Crystal record: CdTiSO6 (P312)

CdTiSO6 was modelled from CdTiTeO6 (P312; itself a constructed crystal) by replacing Te by S.

How was it computed?
Structure relaxed by HSE06 in our DFT code. Also run on that structure: RPA@r2SCAN (VASP). Relaxed separately: r2SCAN (our DFT code).

Computing times, on virtual CPUs of a shared AMD EPYC server
Method | k-points | One run
HSE06 (our DFT code) | 6×6×5 | 89 s on 2 CPUs
r2SCAN (our DFT code) | 6×6×5 | 30 s on 1 CPU
r2SCAN+rVV10 (our DFT code) | 6×6×5 | 16 s on 1 CPU
mTASK (VASP) | 6×6×5 | not given
B3LYP (our DFT code) | 3×3×3 | 35 s on 1 CPU
G0W0@r2SCAN (VASP) | 4×4×4 | not given
evGW0@PBEsol (VASP) | 4×4×3 | not given
RPA@r2SCAN (VASP) | n/a | not given
PBEsol+DMFT (w2dynamics) | 10×10×10 | not given
One run is the wall time to compute the 9-atom cell from scratch, at fixed geometry with those k-points, plus any analysis of its bands, orbitals and charges, which differs between methods. Semilocal runs correct the energies, forces and stresses of B3LYP (our DFT code) for a coarse k-mesh, and a single run's time leaves them out. The RPA's time for a cell covers about twenty starts of its program, on the primitive cell and several k-meshes, which count as one run. DMFT's k-points and times are for primitive cells, which can have fewer atoms, and one run covers its bands and all the iterations of its loop.

The formation energy's elemental references include the S8 molecule. The RPA's numerical error is about 5 meV per atom in a crystal with a clear gap and 15 in one without, or at times three times that, so it doesn't resolve smaller differences.

What does the calculation predict?
Property | HSE06 | r2SCAN | RPA@r2SCAN
Band gap (eV) | 3.59 | 2.27 | n/a
Formation energy (eV/atom) | −1.662 | −1.773 | −1.715
Volume per atom (Å³) | 10.78 | 10.80 | n/a
Harmonic-mean electron mass (m_e) | n/a | 0.610 | n/a

In HSE06 the gap is indirect. The self-consistent evGW0@PBEsol in the program VASP gives a band gap of 4.07 eV. mTASK in the program VASP disagrees on the harmonic-mean electron mass, giving 0.820 m_e. Dynamical mean-field theory (PBEsol+DMFT in w2dynamics; U = 4.6 eV and J = 0.57 eV on Ti d; a static U of 8 eV on O p and 3 eV on S p) describes the paramagnet at 600 K. Such results depend on U and J, and a gap is typically 0.6 eV off. The paramagnet is an insulator, whose states are 2% Ti d just below the gap and 82% just above. It has a gap of about 3.5 eV and no large unscreened d moment.

What is known of its stability?
At 0 K, HSE06 finds no imaginary vibration at the zone centre.

Where are the atoms?
The crystal is trigonal, P312 (No. 149), with a = 4.843 Å, c = 4.778 Å. Its sites are O 6l (0.3978, 0.0420, 0.301); Ti 1d (1/3, 2/3, 1/2); Cd 1a (0, 0, 0); S 1f (2/3, 1/3, 1/2). Ti has 6 O at 1.93 Å; Cd has 6 O at 2.33 Å; S has 6 O at 1.66 Å.